Relaxed surfaces of Hf3N2 (P63mc)

Miller indices refer to the conventional cell with roughly a = 3.2 Å, c = 15.6 Å. A slab's termination, or an adsorbate's site, needn't be the most stable one. Unless it was free, the lattice is the bulk crystal's, which may come from another functional.

A (10-10) slab (24 Hf and 16 N atoms), relaxed in r2SCAN+rVV10:
40
Lattice="3.1862 0 0 0 15.6434 0 0 0 27.8767" pbc="T T F"
Hf 0 7.849 7.729
N 1.593 9.217 8.382
Hf 1.593 5.194 8.544
N 0 3.903 9.308
Hf 0 10.333 9.44
N 1.593 11.729 10.231
Hf 1.593 7.772 10.298
Hf 1.593 2.742 10.359
N 0 1.381 11.155
Hf 0 5.289 11.226
N 0 9.182 11.202
Hf 0 12.937 11.159
Hf 1.593 0.078 11.976
N 1.593 3.939 12.113
Hf 1.593 10.393 12.155
Hf 0 7.826 13.038
N 0 11.772 12.966
Hf 0 2.657 13.067
N 1.593 1.335 13.846
Hf 1.593 5.285 13.946
Hf 1.593 13.107 13.931
N 1.593 9.157 14.031
Hf 0 0.005 14.838
Hf 0 10.479 14.809
N 0 3.951 14.91
Hf 1.593 2.571 15.722
N 1.593 11.761 15.764
Hf 1.593 7.9 15.901
N 0 1.361 16.674
Hf 0 5.115 16.718
N 0 9.202 16.722
Hf 0 13.111 16.651
Hf 1.593 10.564 17.518
N 1.593 3.907 17.646
Hf 1.593 15.593 17.579
Hf 0 2.512 18.437
N 0 11.725 18.569
Hf 1.593 13.015 19.333
N 1.593 1.395 19.495
Hf 0 0.027 20.148

A (10-14) slab (30 Hf and 20 N atoms), relaxed in r2SCAN+rVV10 with the first 13 atoms held:
50
Lattice="3.1862 0 0 0 19.1451 0 0 0 25.5205" pbc="T T F"
Hf 0 2.135 11.246
N 1.593 6.936 11.257
Hf 1.593 4.812 12.009
Hf 0 10.647 12.749
N 1.593 2.741 12.799
Hf 0 7.517 12.792
N 1.593 12.313 12.799
Hf 0 13.854 12.761
N 1.593 15.448 12.76
Hf 0 17.089 12.792
Hf 1.593 0.545 13.501
N 0 5.346 13.511
Hf 0 3.221 14.264
Hf 1.593 7.916 7.606
N 1.593 15.475 8.208
N 1.593 18.661 8.229
Hf 0 1.017 8.338
Hf 0 10.657 8.271
N 1.593 5.942 8.359
Hf 0 13.968 8.358
Hf 0 17.071 8.379
Hf 1.593 3.885 8.966
N 0 8.527 9.013
Hf 0 6.439 9.766
N 0 4.316 10.502
Hf 1.593 9.071 10.481
Hf 1.593 12.24 10.471
Hf 1.593 15.452 10.546
N 0 17.07 10.509
N 0 13.91 10.563
Hf 1.593 18.696 10.573
Hf 1.593 5.965 15.038
Hf 1.593 9.044 14.995
Hf 1.593 12.256 14.984
N 0 13.83 15.049
Hf 1.593 15.478 15.033
N 0 1.159 15.084
N 0 10.705 15.075
Hf 0 18.099 15.726
N 1.593 3.801 15.766
Hf 1.593 1.556 16.761
N 1.593 18.589 17.129
Hf 0 4.303 17.215
Hf 0 7.569 17.2
Hf 0 10.64 17.18
N 1.593 12.268 17.307
Hf 0 13.836 17.26
N 1.593 9.116 17.391
N 0 2.397 17.793
Hf 1.593 16.645 17.844

A (20-23) slab (48 Hf and 32 N atoms), relaxed in r2SCAN+rVV10 with the first 32 atoms held:
80
Lattice="3.1862 0 0 1.5931 32.3633 0 0 0 28.001" pbc="T T F"
Hf 3.186 3.684 11.832
N 1.593 15.744 12.168
N 1.593 2.135 12.373
Hf 3.186 27.78 12.498
N 1.593 10.167 12.595
Hf 3.186 14.166 12.702
Hf 1.593 24.973 12.707
N 3.186 7.477 12.835
Hf 3.186 0.641 12.929
Hf 3.186 22.198 12.924
Hf 1.593 19.513 13.165
N 3.186 31.573 13.502
N 3.186 17.964 13.707
Hf 3.186 11.246 13.832
N 3.186 25.996 13.929
Hf 1.593 8.438 14.041
Hf 1.593 29.994 14.036
N 1.593 23.306 14.169
Hf 3.186 5.663 14.258
Hf 1.593 16.47 14.263
Hf 1.593 2.979 14.499
N 3.186 15.039 14.836
N 3.186 1.429 15.041
Hf 1.593 27.075 15.166
N 3.186 9.461 15.263
Hf 1.593 13.46 15.369
Hf 3.186 24.267 15.374
N 1.593 6.771 15.503
Hf 1.593 21.492 15.592
Hf 3.186 32.299 15.597
Hf 3.186 18.807 15.833
N 1.593 30.867 16.169
N 3.186 8.769 7.8
Hf 3.186 23.611 7.822
Hf 1.593 20.819 7.923
N 3.186 19.365 8.322
Hf 1.593 9.711 8.71
N 1.593 24.789 8.806
Hf 3.186 7.074 8.904
Hf 1.593 17.957 9.04
Hf 1.593 4.258 9.241
N 3.186 16.399 9.433
N 3.186 2.814 9.651
N 3.186 10.82 9.946
N 1.593 8.156 10.137
Hf 1.593 15.067 10.112
Hf 3.186 25.615 10.101
Hf 1.593 22.881 10.267
Hf 1.593 1.4 10.358
Hf 3.186 20.213 10.527
N 1.593 32.206 10.751
Hf 1.593 11.916 11.049
N 1.593 18.701 11.053
N 1.593 26.667 11.281
Hf 3.186 9.118 11.404
Hf 3.186 30.87 11.435
N 3.186 24.032 11.499
Hf 1.593 6.338 11.578
Hf 3.186 17.215 11.641
N 1.593 17.315 16.41
Hf 1.593 10.566 16.464
N 1.593 25.28 16.579
Hf 3.186 7.787 16.744
Hf 3.186 29.286 16.681
Hf 1.593 4.952 16.846
Hf 3.186 15.744 16.842
N 3.186 22.583 16.832
Hf 3.186 2.134 17.15
N 1.593 14.39 17.585
N 1.593 0.718 17.757
Hf 3.186 26.372 17.805
Hf 3.186 12.879 17.909
N 1.593 8.804 18.019
Hf 1.593 23.64 17.953
Hf 1.593 31.512 18.19
Hf 3.186 9.893 18.947
N 3.186 30.161 18.923
Hf 1.593 28.664 19.231
N 3.186 24.528 19.315
Hf 1.593 25.618 20.238

A (0001) slab (6 Hf and 4 N atoms), relaxed in r2SCAN+rVV10 with the first 4 atoms held:
10
Lattice="3.1862 0 0 -1.5931 2.7593 0 0 0 28.11" pbc="T T F"
N 1.593 0.92 11.429
Hf 0 0 12.788
Hf 0 1.84 15.322
N 0 0 16.712
Hf 1.593 0.92 7.543
N 0 0 8.873
Hf 0 1.84 10.117
Hf 1.593 0.92 17.987
N 0 1.84 19.252
Hf 0 0 20.585

A (20-21) slab (48 Hf and 32 N atoms), relaxed in r2SCAN+rVV10 with the first 38 atoms held:
80
Lattice="3.1862 0 0 1.5931 31.4082 0 0 0 28.7496" pbc="T T F"
N 1.593 3.331 11.739
N 3.186 16.466 11.974
N 1.593 26.867 11.968
Hf 1.593 9.826 12.312
Hf 3.186 20.349 12.317
Hf 3.186 1.954 12.541
N 3.186 24.257 12.661
Hf 1.593 15 12.768
Hf 3.186 7.128 12.997
Hf 3.186 28.14 13.004
N 1.593 18.914 13.113
N 1.593 0.64 13.348
N 3.186 11.042 13.342
Hf 1.593 4.524 13.691
Hf 1.593 25.409 13.686
Hf 3.186 17.537 13.915
N 1.593 8.432 14.036
Hf 1.593 30.583 14.143
Hf 1.593 12.315 14.378
Hf 3.186 22.711 14.372
N 3.186 3.089 14.488
N 1.593 16.223 14.723
N 3.186 26.625 14.717
Hf 3.186 9.584 15.06
Hf 1.593 20.107 15.065
Hf 1.593 1.711 15.29
N 1.593 24.015 15.41
Hf 3.186 14.758 15.517
Hf 1.593 6.886 15.746
Hf 1.593 27.898 15.752
N 3.186 18.672 15.862
N 3.186 0.398 16.097
N 1.593 10.8 16.091
Hf 3.186 4.281 16.44
Hf 3.186 25.167 16.435
Hf 1.593 17.294 16.664
N 3.186 8.189 16.784
Hf 3.186 30.341 16.891
Hf 3.186 7.618 7.723
Hf 1.593 4.88 8.291
N 1.593 8.931 8.479
N 3.186 3.524 8.931
Hf 3.186 23.223 9.111
Hf 3.186 9.961 9.622
Hf 1.593 20.491 9.662
Hf 1.593 2.258 9.874
N 1.593 24.564 9.875
Hf 1.593 7.32 10.265
N 3.186 19.114 10.315
N 3.186 0.788 10.524
N 1.593 11.292 10.535
Hf 3.186 4.732 10.962
Hf 3.186 25.598 11.012
N 3.186 8.659 11.29
Hf 1.593 17.853 11.265
Hf 3.186 31.006 11.436
Hf 3.186 12.394 11.603
Hf 1.593 22.933 11.633
Hf 3.186 12.072 17.104
Hf 1.593 22.555 17.225
N 1.593 2.897 17.26
N 1.593 26.393 17.449
N 3.186 15.974 17.466
Hf 1.593 9.425 17.722
Hf 3.186 19.713 17.804
Hf 3.186 1.426 17.959
Hf 1.593 14.484 18.25
N 3.186 23.754 18.211
Hf 3.186 27.683 18.472
N 1.593 18.441 18.665
N 1.593 0.22 18.916
N 3.186 10.506 18.865
Hf 1.593 25.041 19.109
Hf 3.186 16.972 19.334
Hf 1.593 30.192 19.49
Hf 1.593 11.74 19.753
N 1.593 15.76 20.285
N 3.186 26.147 20.295
Hf 3.186 14.326 20.798
Hf 1.593 27.374 21.01

A (10-11) slab (24 Hf and 16 N atoms), relaxed in r2SCAN+rVV10 with the first 17 atoms held:
40
Lattice="3.1862 0 0 1.5931 15.8849 0 0 0 27.6938" pbc="T T F"
Hf 3.186 1.292 12.032
Hf 3.186 11.935 12.042
Hf 1.593 9.155 12.485
N 3.186 15.799 12.723
Hf 3.186 6.408 12.935
Hf 1.593 3.753 13.4
Hf 1.593 14.27 13.388
N 3.186 10.277 13.617
N 3.186 2.255 14.07
N 1.593 7.617 14.082
Hf 1.593 0.813 14.75
Hf 1.593 11.456 14.759
Hf 3.186 8.676 15.203
N 1.593 15.32 15.441
Hf 1.593 5.929 15.652
Hf 3.186 3.274 16.118
Hf 3.186 13.791 16.105
Hf 3.186 7.383 7.732
Hf 1.593 4.607 8.064
N 3.186 3.191 8.579
N 1.593 8.64 8.615
Hf 1.593 1.841 9.405
Hf 3.186 9.571 9.835
N 3.186 0.316 9.917
Hf 1.593 6.86 10.229
Hf 3.186 4.214 10.708
Hf 3.186 14.933 10.722
N 1.593 10.722 10.921
N 1.593 2.752 11.354
N 3.186 8.112 11.361
N 1.593 9.793 16.321
N 1.593 1.824 16.815
N 3.186 7.129 16.8
Hf 3.186 0.296 17.386
Hf 3.186 10.998 17.453
Hf 1.593 8.279 17.827
N 3.186 14.893 18.235
Hf 1.593 13.411 18.68
N 3.186 9.282 19.107
Hf 1.593 10.447 19.938

A (10-14) slab (30 Hf and 20 N atoms), relaxed in r2SCAN+rVV10 with the first 18 atoms held:
50
Lattice="3.1862 0 0 0 19.1451 0 0 0 25.5331" pbc="T T F"
Hf 0 9.584 11.269
N 0 1.076 12.02
Hf 1.593 15.42 12.009
Hf 1.593 18.627 12.021
Hf 1.593 2.716 12.052
N 0 7.513 12.059
Hf 1.593 12.289 12.052
N 0 17.085 12.059
Hf 0 5.317 12.761
N 1.593 10.118 12.771
Hf 1.593 7.994 13.524
Hf 0 1.126 14.306
N 1.593 5.922 14.314
Hf 0 10.698 14.306
Hf 0 13.829 14.264
N 1.593 15.495 14.314
Hf 0 17.036 14.275
N 1.593 18.63 14.274
N 0 1.049 7.48
N 0 4.237 7.478
Hf 1.593 2.652 7.631
Hf 1.593 5.73 7.594
Hf 1.593 18.68 7.613
N 0 10.486 7.741
Hf 1.593 15.38 7.652
Hf 0 8.569 8.304
N 1.593 13.457 8.426
Hf 1.593 11.288 8.776
Hf 0 16.985 9.739
Hf 0 1.066 9.807
N 1.593 2.665 9.765
Hf 0 4.292 9.82
N 1.593 9.081 9.785
Hf 0 13.849 9.813
N 1.593 18.67 9.819
Hf 1.593 6.858 10.515
N 0 11.704 10.486
Hf 1.593 3.758 15.048
N 0 8.554 15.054
Hf 0 6.418 15.762
Hf 1.593 15.406 16.437
Hf 1.593 9 16.542
Hf 1.593 12.335 16.468
Hf 1.593 18.567 16.512
N 0 4.387 16.55
N 0 17.023 16.583
N 0 13.869 16.664
N 1.593 6.947 17.18
Hf 0 2.21 17.255
Hf 1.593 4.949 17.911

A (10-12) slab (24 Hf and 16 N atoms), relaxed in r2SCAN+rVV10 with the first 19 atoms held:
40
Lattice="3.1862 0 0 0 16.5882 0 0 0 26.7055" pbc="T T F"
Hf 0 3.135 11.399
Hf 1.593 5.83 11.375
Hf 0 8.614 11.381
Hf 1.593 11.429 11.399
N 1.593 1.547 11.814
Hf 0 0.014 12.249
N 0 6.835 12.704
N 1.593 9.536 12.682
N 1.593 15.129 12.704
Hf 0 13.512 13.109
Hf 1.593 2.217 14.001
Hf 0 4.912 13.977
Hf 1.593 7.696 13.983
Hf 0 10.511 14.001
N 0 0.629 14.416
Hf 1.593 15.684 14.851
N 1.593 5.917 15.306
N 0 8.618 15.284
N 0 14.211 15.306
N 0 8.591 7.8
Hf 0 6.804 8.748
Hf 1.593 9.463 8.789
Hf 1.593 3.94 8.875
N 0 2.463 9.156
Hf 1.593 0.988 9.744
N 0 15.991 10.01
N 1.593 7.765 10.061
N 0 10.42 10.13
Hf 1.593 14.603 10.585
Hf 1.593 12.594 15.693
Hf 1.593 3.997 16.498
Hf 0 1.164 16.575
Hf 0 6.825 16.624
Hf 1.593 9.607 16.566
N 1.593 16.297 17.067
Hf 0 14.701 17.371
N 1.593 7.73 17.979
N 1.593 13.297 17.999
Hf 0 11.785 18.192
Hf 0 8.739 18.991

A (10-17) slab (36 Hf and 24 N atoms), relaxed in r2SCAN+rVV10 with the first 22 atoms held:
60
Lattice="3.1862 0 0 1.5931 24.8553 0 0 0 25.4772" pbc="T T F"
Hf 3.186 3.318 11.031
Hf 3.186 19.841 10.973
N 1.593 21.431 11.474
Hf 1.593 14.673 11.899
Hf 3.186 22.924 11.857
N 1.593 12.388 12
Hf 1.593 10.139 12.147
N 1.593 7.931 12.343
N 1.593 24.459 12.29
Hf 1.593 5.627 12.42
Hf 1.593 17.697 12.71
Hf 1.593 1.173 12.767
N 3.186 19.287 13.211
Hf 3.186 12.529 13.636
Hf 1.593 20.78 13.594
N 3.186 10.244 13.737
Hf 3.186 7.995 13.883
N 3.186 22.314 14.027
N 3.186 5.787 14.079
Hf 3.186 3.483 14.157
Hf 3.186 15.553 14.447
Hf 1.593 23.885 14.504
Hf 3.186 24.211 7.677
N 3.186 0.866 7.944
Hf 1.593 2.358 8.509
Hf 1.593 18.735 8.481
Hf 1.593 14.48 8.718
N 1.593 16.672 8.699
N 3.186 3.917 8.778
Hf 1.593 10.115 8.998
N 1.593 12.198 8.956
Hf 1.593 5.368 9.271
Hf 1.593 21.971 9.267
N 3.186 23.561 9.725
Hf 3.186 0.202 10.17
Hf 3.186 16.757 10.154
N 3.186 14.534 10.258
Hf 3.186 12.333 10.411
N 1.593 1.772 10.548
N 3.186 10.087 10.565
Hf 3.186 7.774 10.681
N 1.593 17.149 14.955
Hf 3.186 18.662 15.292
Hf 1.593 10.375 15.406
N 1.593 8.076 15.47
Hf 1.593 5.832 15.639
N 1.593 3.62 15.834
N 1.593 20.174 15.756
Hf 1.593 1.328 15.907
Hf 1.593 13.57 16.118
Hf 3.186 21.807 16.277
N 3.186 15.008 16.771
Hf 3.186 8.056 17.043
Hf 1.593 16.53 16.966
N 3.186 5.977 17.1
Hf 3.186 3.653 17.274
N 3.186 1.526 17.422
N 3.186 18.07 17.507
Hf 1.593 24.293 17.58
Hf 1.593 19.622 17.803

A (1 0 -1 10) slab (48 Hf and 32 N atoms), relaxed in r2SCAN+rVV10 with the first 29 atoms held:
80
Lattice="3.1862 0 0 0 31.7189 0 0 0 25.951" pbc="T T F"
N 1.593 11.736 10.977
N 0 27.595 10.977
Hf 1.593 13.946 11.146
N 1.593 16.189 11.372
Hf 0 2.6 11.647
Hf 1.593 18.459 11.647
Hf 0 23.709 11.583
Hf 1.593 29.006 11.6
Hf 0 7.05 12.036
N 0 9.335 12.338
N 1.593 25.195 12.338
N 0 30.448 12.279
Hf 0 11.546 12.507
N 0 13.788 12.732
Hf 1.593 21.309 12.943
Hf 1.593 0.199 13.008
Hf 0 16.059 13.008
Hf 0 26.605 12.961
Hf 1.593 4.649 13.397
N 1.593 28.047 13.64
N 1.593 6.935 13.699
N 0 22.794 13.699
Hf 1.593 9.146 13.868
N 1.593 11.388 14.093
Hf 0 18.909 14.304
Hf 1.593 24.205 14.322
Hf 1.593 13.658 14.368
Hf 0 29.518 14.368
Hf 0 2.249 14.758
Hf 0 4.581 7.726
Hf 1.593 30.906 7.67
Hf 1.593 14.425 8.056
N 0 0.651 8.222
N 1.593 6.024 8.22
N 1.593 16.494 8.344
Hf 1.593 18.798 8.489
N 1.593 20.961 8.816
Hf 1.593 2.053 8.857
Hf 0 7.395 8.92
Hf 0 28.526 8.879
Hf 1.593 23.039 8.956
Hf 0 11.863 9.318
N 0 3.551 9.57
N 0 14.139 9.597
N 1.593 29.975 9.621
Hf 0 16.401 9.79
N 0 18.596 10.012
Hf 1.593 5.008 10.322
Hf 0 20.806 10.27
Hf 1.593 26.094 10.252
Hf 0 31.409 10.286
Hf 1.593 9.457 10.719
N 1.593 1.148 10.916
N 0 4.501 15.016
N 0 25.657 14.999
N 1.593 20.375 15.056
Hf 0 6.732 15.245
N 0 8.924 15.483
Hf 0 21.83 15.64
Hf 0 11.16 15.661
Hf 1.593 16.624 15.772
Hf 1.593 27.159 15.751
Hf 1.593 31.535 16.137
N 1.593 23.255 16.338
N 1.593 2.086 16.427
N 0 18.019 16.489
Hf 1.593 4.299 16.586
N 1.593 6.54 16.819
N 1.593 14.97 17.015
Hf 1.593 19.473 16.952
Hf 1.593 8.737 17.103
Hf 0 13.792 17.083
Hf 0 24.773 17.082
Hf 0 29.393 17.46
N 0 31.48 17.661
N 0 20.896 17.751
Hf 0 1.887 17.855
N 0 4.179 18.063
Hf 1.593 22.323 18.26
Hf 0 6.218 18.384

A (10-15) slab (30 Hf and 20 N atoms), relaxed in r2SCAN+rVV10 with the first 18 atoms held:
50
Lattice="3.1862 0 0 1.5931 20.8581 0 0 0 25.2984" pbc="T T F"
N 1.593 1.42 11.13
Hf 3.186 6.169 11.639
Hf 3.186 20.019 11.59
Hf 3.186 9.286 11.935
N 3.186 3.933 12.12
N 1.593 10.937 12.164
Hf 3.186 12.473 12.293
N 1.593 14.058 12.464
Hf 3.186 1.74 12.638
Hf 3.186 15.686 12.674
N 1.593 20.453 13.199
Hf 1.593 4.344 13.708
Hf 1.593 18.194 13.66
Hf 1.593 7.461 14.004
N 1.593 2.108 14.189
N 3.186 9.112 14.234
Hf 1.593 10.648 14.363
N 3.186 12.233 14.534
Hf 3.186 9.672 7.592
Hf 3.186 13.006 7.922
N 1.593 14.543 7.961
N 3.186 7.64 8.126
Hf 3.186 16.128 8.279
N 1.593 17.724 8.3
Hf 3.186 5.483 8.55
Hf 3.186 19.212 8.578
N 3.186 3.22 9.157
Hf 3.186 1.138 9.548
Hf 1.593 7.947 9.546
Hf 1.593 11.091 9.836
N 1.593 5.775 10.035
N 3.186 12.761 10.101
Hf 1.593 14.299 10.27
N 3.186 15.9 10.393
Hf 1.593 3.629 10.535
Hf 1.593 17.511 10.634
Hf 1.593 13.862 14.732
Hf 3.186 20.747 14.75
N 3.186 18.615 15.284
Hf 3.186 2.397 15.707
Hf 3.186 16.369 15.733
Hf 3.186 5.744 16.03
N 3.186 0.346 16.13
Hf 3.186 8.809 16.336
N 1.593 7.257 16.398
N 1.593 10.418 16.654
Hf 1.593 18.856 16.702
Hf 3.186 11.981 16.752
N 1.593 16.807 17.203
Hf 1.593 14.761 17.663

A (10-13) slab (30 Hf and 20 N atoms), relaxed in r2SCAN+rVV10 with the first 18 atoms held:
50
Lattice="3.1862 0 0 1.5931 17.6985 0 0 0 27.5691" pbc="T T F"
Hf 1.593 10.282 11.762
N 3.186 5.546 12.378
N 1.593 8.22 12.752
Hf 1.593 0.788 12.982
N 1.593 16.855 13.159
Hf 3.186 3.457 13.354
Hf 3.186 15.274 13.363
N 1.593 13.75 13.597
Hf 1.593 6.209 13.769
Hf 3.186 12.091 13.76
Hf 3.186 8.992 14.201
N 1.593 4.255 14.817
N 3.186 6.93 15.191
Hf 1.593 17.196 15.421
N 3.186 15.564 15.598
Hf 1.593 2.166 15.793
Hf 1.593 13.983 15.802
N 3.186 12.459 16.036
N 3.186 7.968 7.735
Hf 1.593 3.239 8.186
N 3.186 1.751 8.256
Hf 3.186 6.117 8.502
Hf 1.593 0.198 8.606
N 1.593 16.294 8.636
Hf 1.593 8.793 8.744
Hf 3.186 14.839 8.988
Hf 3.186 11.593 9.369
N 1.593 6.862 9.904
N 3.186 9.566 10.327
Hf 3.186 2.082 10.582
N 1.593 0.476 10.727
Hf 1.593 4.738 10.927
Hf 1.593 16.581 10.96
N 3.186 15.053 11.181
Hf 3.186 7.541 11.32
Hf 1.593 13.38 11.302
Hf 3.186 4.897 16.228
Hf 1.593 10.786 16.178
Hf 1.593 7.722 16.617
N 3.186 2.971 17.262
N 1.593 5.655 17.656
Hf 3.186 15.78 17.818
Hf 3.186 12.638 18.148
N 1.593 14.252 18.089
Hf 3.186 0.906 18.155
Hf 3.186 9.607 18.553
N 1.593 11.148 18.561
Hf 1.593 3.72 18.795
Hf 3.186 6.395 19.011
N 3.186 4.569 19.818
